Relaxed structures: AgIn3As2Te2

In AgIn3As2Te2, one In atom in 12 (next to 2 As and 2 Te) was replaced by Ga, Sn or Tl. All runs used one cell of 32 atoms, in which the atoms and the lattice relaxed.

AgIn3As2Te2 (P-4m2), relaxed in r2SCAN (VASP):
{"group": "P-4m2", "cell": {"a": 4.437, "c": 12.696}, "sites": [["Ag", "1a", 0, 0, 0], ["As", "2g", 0, 0.5, 0.3835], ["In", "1d", 0, 0, 0.5], ["In", "2f", 0.5, 0.5, 0.2674], ["Te", "2g", 0, 0.5, 0.869]]}

AgIn3As2Te2 (P-4m2), relaxed in PBEsol (VASP):
{"group": "P-4m2", "cell": {"a": 4.428, "c": 12.512}, "sites": [["Ag", "1a", 0, 0, 0], ["As", "2g", 0, 0.5, 0.3824], ["In", "1d", 0, 0, 0.5], ["In", "2f", 0.5, 0.5, 0.2655], ["Te", "2g", 0, 0.5, 0.8728]]}

Ga substituting for In (next to 2 As and 2 Te) in AgIn3As2Te2 (P-4m2), 1 in 12, relaxed in r2SCAN (VASP):
32
Lattice="0 8.842 0 -8.8205 0 0 4.4102 4.421 12.653" pbc="T T T"
Ag -8.767 0.026 0.028
Ag -4.464 0.026 0.028
Ag -8.767 4.395 0.028
Ag -4.464 4.395 0.028
Te -2.205 4.429 1.633
Te -2.205 8.834 1.633
Te -6.615 4.31 1.774
Te -6.615 8.953 1.774
Ga -6.615 2.211 3.412
In -2.205 2.211 3.353
In -6.615 6.632 3.392
In -2.205 6.632 3.377
As -4.501 2.211 4.762
As 0.09 2.211 4.762
As -4.409 6.632 4.858
As -0.001 6.632 4.858
In -4.433 4.392 6.297
In 0.023 4.392 6.297
In -4.433 8.871 6.297
In 0.023 8.871 6.297
As -2.205 4.394 7.758
As 2.205 4.408 7.817
As -2.205 8.869 7.758
As 2.205 8.855 7.817
In -2.205 6.632 9.206
In 2.205 6.632 9.269
In -2.205 11.053 9.273
In 2.205 11.053 9.32
Te -4.389 6.632 10.976
Te -0.022 6.632 10.976
Te -4.388 11.053 11.042
Te -0.023 11.053 11.042

Ga substituting for In (next to 2 As and 2 Te) in AgIn3As2Te2 (P-4m2), 1 in 12, relaxed in PBEsol (VASP):
32
Lattice="0 8.8281 0 -8.8039 0 0 4.4019 4.414 12.4695" pbc="T T T"
Ag -8.758 0.025 0.027
Ag -4.448 0.025 0.027
Ag -8.758 4.39 0.027
Ag -4.448 4.39 0.027
Te -2.201 4.42 1.568
Te -2.201 8.822 1.568
Te -6.603 4.307 1.697
Te -6.603 8.935 1.697
Ga -6.603 2.207 3.331
In -2.201 2.207 3.289
In -6.603 6.621 3.316
In -2.201 6.621 3.307
As -4.493 2.207 4.678
As 0.091 2.207 4.678
As -4.402 6.621 4.776
As 0 6.621 4.776
In -4.425 4.384 6.205
In 0.023 4.384 6.205
In -4.425 8.858 6.205
In 0.023 8.858 6.205
As -2.201 4.387 7.658
As 2.201 4.401 7.719
As 2.201 8.842 7.719
As -2.201 8.855 7.658
In -2.201 6.621 9.094
In 2.201 6.621 9.158
In -2.201 11.035 9.161
In 2.201 11.035 9.21
Te -4.38 6.621 10.864
Te -0.022 6.621 10.864
Te -4.378 11.035 10.929
Te -0.024 11.035 10.929

Sn substituting for In (next to 2 As and 2 Te) in AgIn3As2Te2 (P-4m2), 1 in 12, spin-polarized, relaxed in r2SCAN (VASP):
32
Lattice="0 8.9102 0 -8.9392 0 0 4.4696 4.4551 12.6552" pbc="T T T"
Te -6.704 4.444 1.648
Te -2.235 4.47 1.635
Te -6.704 8.921 1.648
Te -2.235 8.895 1.635
In -2.235 2.228 3.336
Sn -6.704 2.228 3.427
In -6.704 6.683 3.412
In -2.235 6.683 3.379
As -4.425 2.228 4.858
As -0.045 2.228 4.858
As -4.462 6.683 4.852
As -0.008 6.683 4.852
In -4.473 4.467 6.341
In 0.004 4.467 6.341
In -4.473 8.898 6.341
In 0.004 8.898 6.341
As 2.235 4.449 7.807
As -2.235 4.455 7.798
As -2.235 8.911 7.798
As 2.235 8.917 7.807
In -2.235 6.683 9.267
In 2.235 6.683 9.272
In -2.235 11.138 9.27
In 2.235 11.138 9.292
Te -4.467 6.683 10.991
Te -0.003 6.683 10.991
Te -4.461 11.138 11.009
Te -0.009 11.138 11.009
Ag 0.003 4.466 12.644
Ag 4.466 4.466 12.644
Ag 0.003 8.899 12.644
Ag 4.466 8.899 12.644

Sn substituting for In (next to 2 As and 2 Te) in AgIn3As2Te2 (P-4m2), 1 in 12, spin-polarized, relaxed in PBEsol (VASP):
32
Lattice="0 8.8975 0 -8.9182 0 0 4.4591 4.4488 12.45" pbc="T T T"
Te -6.689 4.44 1.575
Te -2.23 4.465 1.561
Te -6.689 8.906 1.575
Te -2.23 8.881 1.561
Sn -6.689 2.224 3.344
In -2.23 2.224 3.25
In -6.689 6.673 3.334
In -2.23 6.673 3.301
As -4.417 2.224 4.767
As -0.042 2.224 4.767
As -4.451 6.673 4.761
As -0.008 6.673 4.761
In -4.467 4.461 6.238
In 0.008 4.461 6.238
In -4.467 8.886 6.238
In 0.008 8.886 6.238
As -2.23 4.444 7.68
As 2.23 4.44 7.699
As -2.23 8.902 7.68
As 2.23 8.906 7.699
In -2.23 6.673 9.131
In 2.23 6.673 9.146
In -2.23 11.122 9.144
In 2.23 11.122 9.175
Te -4.453 6.673 10.855
Te -0.006 6.673 10.855
Te -4.446 11.122 10.882
Te -0.013 11.122 10.882
Ag -4.459 4.462 12.441
Ag 0 4.462 12.441
Ag -4.459 8.884 12.441
Ag 0 8.884 12.441

Tl substituting for In (next to 2 As and 2 Te) in AgIn3As2Te2 (P-4m2), 1 in 12, relaxed in r2SCAN (VASP):
32
Lattice="0 8.8939 0 -8.8986 0 0 4.4493 4.4469 12.7068" pbc="T T T"
Te -6.674 4.476 1.616
Te -6.674 8.865 1.616
Te -2.225 4.447 1.667
Te -2.225 8.894 1.667
Tl -6.674 2.223 3.42
In -2.225 2.223 3.4
In -6.674 6.67 3.37
In -2.225 6.67 3.402
As -4.408 2.223 4.912
As -0.042 2.223 4.912
As -4.455 6.67 4.862
As 0.006 6.67 4.862
In -4.443 4.462 6.363
In -0.006 4.462 6.363
In -4.443 8.879 6.363
In -0.006 8.879 6.363
As -2.225 4.459 7.849
As 2.225 4.452 7.83
As -2.225 8.882 7.849
As 2.225 8.889 7.83
In -2.225 6.67 9.335
In 2.225 6.67 9.31
In -2.225 11.117 9.303
In 2.225 11.117 9.292
Te -4.455 11.117 11.029
Te 0.006 11.117 11.029
Te -4.459 6.67 11.054
Te 0.009 6.67 11.054
Ag 0.011 8.904 12.7
Ag 4.439 8.904 12.7
Ag 0.011 13.33 12.7
Ag 4.439 13.33 12.7

Tl substituting for In (next to 2 As and 2 Te) in AgIn3As2Te2 (P-4m2), 1 in 12, relaxed in PBEsol (VASP):
32
Lattice="0 8.873 0 -8.8775 0 0 4.4387 4.4365 12.5106" pbc="T T T"
Te -2.219 4.436 1.596
Te -6.658 4.463 1.55
Te -6.658 8.846 1.55
Te -2.219 8.873 1.596
Tl -6.658 2.218 3.34
In -2.219 2.218 3.323
In -6.658 6.655 3.297
In -2.219 6.655 3.325
As -4.401 2.218 4.821
As -0.038 2.218 4.821
As -4.444 6.655 4.775
As 0.006 6.655 4.775
In -4.433 4.45 6.264
In -0.005 4.45 6.264
In -4.433 8.859 6.264
In -0.005 8.859 6.264
As -2.219 4.446 7.74
As 2.219 4.44 7.723
As -2.219 8.863 7.74
As 2.219 8.869 7.723
In -2.219 6.655 9.212
In 2.219 6.655 9.19
In -2.219 11.091 9.185
In 2.219 11.091 9.175
Te -4.447 6.655 10.926
Te 0.008 6.655 10.926
Te -4.444 11.091 10.905
Te 0.005 11.091 10.905
Ag 0.01 8.881 12.504
Ag 4.428 8.881 12.504
Ag 0.01 13.301 12.504
Ag 4.428 13.301 12.504
